Relaxed point defects in SnS (Cmcm)

Each is one defect in a periodic cell, named by the atoms that it adds and removes. Nearby atoms may have rearranged, and its site needn't be the most stable one. Unless it was free, the lattice is the bulk crystal's, which may come from another functional.

One interstitial Br atom (BrS24Sn24, charge -1), relaxed in r2SCAN+rVV10:
49
Lattice="0 -11.5654 0 -6.0932 -5.7827 8.126 -6.0932 -5.7827 -8.126" pbc="T T T"
Sn -6.303 -16.007 -7.13
S -5.891 -13.463 -6.917
S -6.392 -9.854 -5.47
S -8.128 -15.666 -5.123
Sn -7.841 -13.106 -5.037
S -4.029 -15.182 -4.895
Sn -5.645 -7.459 -4.914
Sn -6.364 -16.208 -3.051
Sn -5.521 -10.914 -3.068
Sn -8.701 -10.263 -3.053
S -4.309 -8.798 -3.055
S -8.069 -7.754 -3.053
S -6.238 -13.712 -3.039
Br -3.276 -6.214 -2.995
S -4.022 -15.146 -1.189
Sn -5.65 -7.466 -1.181
Sn -9.749 -18.698 -1.033
S -8.14 -15.658 -0.966
Sn -7.844 -13.096 -1.044
Sn -3.68 -12.637 -0.978
S -1.885 -9.618 -0.959
S -10.169 -9.651 -0.897
Sn -1.398 -7.059 -0.844
S -6.392 -9.869 -0.633
S -5.912 -13.447 0.843
Sn -2.382 -4.328 0.849
S -1.935 -13.272 0.895
S -3.95 -7.637 0.908
Sn -10.418 -15.959 0.97
Sn -6.304 -16.002 1.026
Sn -4.328 -10.169 1.047
S -8.042 -19.065 1.123
S -10.05 -13.431 1.113
Sn -8.477 -10.12 1.165
Sn -7.528 -12.863 2.883
S -4.072 -3.872 2.915
Sn -9.796 -18.449 2.999
S -7.986 -15.425 2.983
S -6.026 -9.692 3.049
Sn -5.693 -7.122 2.963
Sn -3.672 -12.917 3.071
S -8.013 -18.387 5.074
Sn -6.411 -15.903 5.074
S -5.866 -13.297 5.056
Sn -4.289 -10.173 5.074
Sn -8.233 -9.488 5.078
S -3.974 -7.623 5.07
S -6.022 -9.697 7.1
Sn -5.706 -7.126 7.2

One interstitial Br atom (BrS24Sn24, charge +1), relaxed in r2SCAN+rVV10:
49
Lattice="0 -11.5654 0 -6.0932 -5.7827 8.126 -6.0932 -5.7827 -8.126" pbc="T T T"
Sn -6.608 -16.505 -7.107
Br -5.809 -13.911 -7.122
S -8.166 -15.779 -5.122
Sn -7.95 -13.101 -4.964
S -6.044 -9.55 -4.972
Sn -5.543 -7.088 -5.036
S -3.96 -4.032 -4.988
Sn -6.414 -16.032 -3.065
Sn -4.357 -10.173 -3.1
S -8.053 -7.666 -3.053
S -5.976 -13.488 -3.022
Sn -8.299 -10.253 -3.017
S -3.931 -7.623 -2.964
Sn -3.75 -12.827 -1.183
Sn -9.773 -18.792 -1.078
S -10.045 -9.816 -1.106
S -6.12 -9.762 -1.06
Sn -1.891 -7.334 -1.129
S -8.166 -15.54 -1.048
Sn -7.704 -12.997 -0.978
S -2.068 -10.022 -0.982
Sn -5.83 -7.204 -0.977
S -4.085 -3.947 -1.006
Sn -6.539 -16.055 1.012
Sn -10.703 -16.031 0.997
S -6.012 -13.52 1.018
S -10.012 -13.425 1.019
S -1.962 -13.195 1.007
Sn -8.42 -10.252 1.015
Sn -4.411 -10.21 1.016
S -8.041 -7.677 1.013
S -4.021 -7.662 1.006
S -1.127 -5.621 0.984
Sn -2.711 -3.919 1.007
Sn -7.726 -13.003 3.001
Sn -5.816 -7.198 3.01
S -4.073 -3.974 3.03
Sn -9.771 -18.797 3.109
S -8.168 -15.55 3.082
S -6.12 -9.755 3.092
Sn -3.785 -12.861 3.222
S -5.975 -13.473 5.049
S -3.911 -7.626 4.973
Sn -6.406 -16.022 5.088
Sn -8.316 -10.248 5.058
Sn -4.358 -10.174 5.115
S -8.047 -7.662 5.075
S -6.035 -9.517 6.982
Sn -5.507 -7.061 7.059

One interstitial Br atom (BrS24Sn24, atomic moments summing to 0.7 μB), loosely relaxed in r2SCAN+rVV10:
49
Lattice="0 -11.5654 0 -6.0932 -5.7827 8.126 -6.0932 -5.7827 -8.126" pbc="T T T"
Sn -6.349 -16.038 -7.138
S -5.878 -13.5 -6.921
S -6.377 -9.9 -5.403
S -8.135 -15.646 -5.114
Sn -7.859 -13.085 -5.074
S -3.995 -15.137 -4.883
Sn -5.659 -7.453 -4.927
Sn -5.305 -10.877 -3.059
Sn -8.665 -10.288 -3.055
S -4.256 -8.669 -3.051
S -8.051 -7.776 -3.054
Sn -6.324 -16.104 -3.045
S -6.262 -13.566 -3.043
Br -3.176 -6.171 -3.01
S -3.996 -15.115 -1.201
Sn -5.663 -7.457 -1.165
Sn -9.744 -18.726 -1.063
S -8.148 -15.643 -0.979
Sn -7.861 -13.082 -1.014
S -10.185 -9.683 -0.953
Sn -3.662 -12.612 -0.913
S -1.926 -9.628 -0.947
Sn -1.376 -7.072 -0.827
S -6.376 -9.909 -0.699
S -5.9 -13.485 0.842
S -1.927 -13.302 0.945
S -3.994 -7.657 0.944
Sn -2.397 -4.344 0.893
Sn -10.455 -15.962 0.953
Sn -6.348 -16.034 1.03
S -8.028 -19.092 1.074
S -10.09 -13.45 1.082
Sn -4.364 -10.172 1.069
Sn -8.489 -10.134 1.122
Sn -9.771 -18.411 2.934
Sn -7.507 -12.875 2.858
S -8.022 -15.436 2.974
Sn -5.708 -7.127 2.987
S -4.091 -3.897 2.969
Sn -3.663 -12.938 3.097
S -6.098 -9.714 3.095
S -7.986 -18.47 5.08
Sn -6.438 -15.886 5.078
S -5.877 -13.311 5.058
Sn -4.288 -10.185 5.073
Sn -8.256 -9.47 5.083
S -3.985 -7.626 5.07
S -6.093 -9.717 7.058
Sn -5.717 -7.129 7.176
